Relaxed structures: I41/amd Sn(110) on I4/mmm Pt2Si(112)

7 cells of Sn(110) on 4 of Pt2Si(112), with [1-10] along [11-1]; the film is strained by −0.1% and −1.2% in the plane and +0.7% along its normal. The learned potential PET-MAD placed the film on the substrate, for up to three pairs of terminations. DFT then relaxed up to 6 Å on each side of the interface, with the rest of the substrate held and the rest of the film rigid, and the same atoms of each slab alone.

The interface (Pt48Si24Sn42), relaxed in r2SCAN+rVV10:
114
Lattice="-8.1529 0 0 -4.0764 -11.138 0 0 0 35.84" pbc="T T F"
Si -9.815 -8.349 6.522
Si -5.739 -8.349 6.522
Si -5.739 -2.78 6.522
Si -1.663 -2.78 6.522
Pt -7.777 -9.708 6.636
Pt -3.7 -9.708 6.636
Pt -7.776 -6.995 6.639
Pt -3.699 -6.995 6.639
Pt -7.777 -4.139 6.636
Pt -3.7 -4.139 6.636
Pt -7.776 -1.426 6.639
Pt -3.699 -1.426 6.639
Si -11.867 -11.135 8.527
Si -7.79 -11.135 8.527
Si -7.79 -5.566 8.527
Si -3.714 -5.566 8.527
Pt -9.825 -9.751 8.594
Pt -5.748 -9.751 8.594
Pt -9.825 -6.953 8.597
Pt -5.749 -6.953 8.597
Pt -5.748 -4.182 8.594
Pt -1.672 -4.182 8.594
Pt -5.749 -1.384 8.597
Pt -1.672 -1.384 8.597
Pt -7.819 -9.745 10.587
Pt -3.742 -9.745 10.587
Si -9.859 -8.353 10.58
Si -5.783 -8.353 10.58
Pt -7.819 -6.961 10.587
Pt -3.743 -6.961 10.587
Pt -7.819 -4.176 10.587
Pt -3.742 -4.176 10.587
Si -5.783 -2.784 10.58
Si -1.706 -2.784 10.58
Pt -7.819 -1.392 10.587
Pt -3.743 -1.392 10.587
Pt -9.905 -9.739 12.598
Pt -5.819 -9.741 12.602
Pt -9.893 -6.969 12.598
Pt -5.813 -6.965 12.599
Si -7.848 -5.57 12.58
Si -3.767 -5.573 12.592
Pt -5.808 -4.171 12.599
Pt -1.74 -4.17 12.598
Pt -5.812 -1.399 12.595
Pt -1.73 -1.398 12.6
Si -7.846 -0.001 12.592
Si -3.774 0 12.58
Pt -7.924 -4.145 14.537
Pt -3.846 -1.432 14.538
Pt -7.964 -9.731 14.559
Pt -3.866 -9.738 14.586
Pt -7.952 -6.983 14.558
Pt -3.864 -6.977 14.58
Pt -3.845 -4.156 14.566
Pt -7.918 -1.421 14.56
Si -5.902 -8.356 14.731
Si -9.991 -8.346 14.796
Si -5.885 -2.786 14.806
Si -1.805 -2.783 14.815
Si -8.378 -5.541 16.406
Si -4.289 -0.04 16.411
Si -4.268 -5.538 16.467
Si -0.2 -0.059 16.471
Pt -6.232 -9.756 16.815
Pt -6.246 -6.963 16.835
Pt -10.363 -9.767 16.925
Pt -10.38 -6.943 16.958
Pt -6.362 -4.205 16.96
Pt -2.227 -4.176 16.974
Pt -6.314 -1.392 16.981
Pt -2.308 -1.37 16.992
Sn -8.305 -8.368 18.224
Sn -4.276 -8.378 18.208
Sn -4.329 -2.889 18.293
Sn -8.389 -2.683 18.297
Sn -6.675 -5.709 19.306
Sn -9.942 -11.056 19.383
Sn -6.719 -11.049 19.371
Sn -10.008 -5.634 19.403
Sn -4.319 -5.254 21.009
Sn -0.203 -0.475 21.007
Sn -8.292 -3.683 21.118
Sn -4.242 -8.464 21.165
Sn -8.945 -8.103 21.157
Sn -4.165 -2.077 21.161
Sn -6.567 -8.167 22.992
Sn -2.409 -6.422 23.146
Sn -2.3 -3.369 23.135
Sn -6.412 -1.772 23.09
Sn -2.334 -0.107 23.148
Sn -10.431 -9.84 23.172
Sn -6.381 -5.066 23.162
Sn -4.472 -10.24 25.189
Sn -8.549 -8.649 25.189
Sn -4.472 -7.058 25.189
Sn -8.549 -5.467 25.189
Sn -4.472 -3.876 25.189
Sn -8.549 -2.284 25.189
Sn -4.472 -0.693 25.189
Sn -10.585 -11.047 27.328
Sn -6.509 -9.456 27.328
Sn -10.585 -7.865 27.328
Sn -6.509 -6.273 27.328
Sn -2.433 -4.682 27.328
Sn -6.509 -3.091 27.328
Sn -2.433 -1.5 27.328
Sn -8.549 -10.247 29.336
Sn -4.472 -8.656 29.336
Sn -8.549 -7.064 29.336
Sn -4.472 -5.473 29.336
Sn -8.549 -3.882 29.336
Sn -4.472 -2.291 29.336
Sn -0.396 -0.7 29.336

The strained slab of I41/amd Sn(110) alone (Sn42), relaxed in r2SCAN+rVV10:
42
Lattice="-8.1529 0 0 -4.0764 -11.138 0 0 0 24" pbc="T T F"
Sn -6.097 -10.102 6.811
Sn -10.172 -8.511 6.81
Sn -6.097 -6.92 6.81
Sn -2.021 -5.329 6.811
Sn -6.097 -3.738 6.811
Sn -2.02 -2.146 6.81
Sn -6.097 -0.556 6.811
Sn -8.346 -10.129 8.743
Sn -4.269 -8.537 8.741
Sn -8.346 -6.947 8.743
Sn -4.269 -5.356 8.743
Sn -8.346 -3.764 8.742
Sn -4.268 -2.173 8.742
Sn -8.346 -0.582 8.743
Sn -10.409 -9.883 10.995
Sn -6.332 -8.293 10.995
Sn -10.409 -6.702 10.995
Sn -6.332 -5.11 10.996
Sn -2.256 -3.519 10.995
Sn -6.332 -1.928 10.995
Sn -2.256 -0.337 10.996
Sn -4.468 -10.163 13.012
Sn -8.544 -8.572 13.012
Sn -4.468 -6.981 13.012
Sn -8.544 -5.39 13.012
Sn -4.468 -3.799 13.012
Sn -8.544 -2.208 13.012
Sn -4.468 -0.616 13.012
Sn -10.581 -10.97 15.151
Sn -6.505 -9.379 15.151
Sn -10.581 -7.788 15.151
Sn -6.505 -6.197 15.151
Sn -2.428 -4.605 15.151
Sn -6.505 -3.014 15.151
Sn -2.428 -1.423 15.151
Sn -8.545 -10.17 17.159
Sn -4.468 -8.579 17.159
Sn -8.545 -6.988 17.159
Sn -4.468 -5.396 17.159
Sn -8.545 -3.805 17.159
Sn -4.468 -2.214 17.159
Sn -0.392 -0.623 17.159
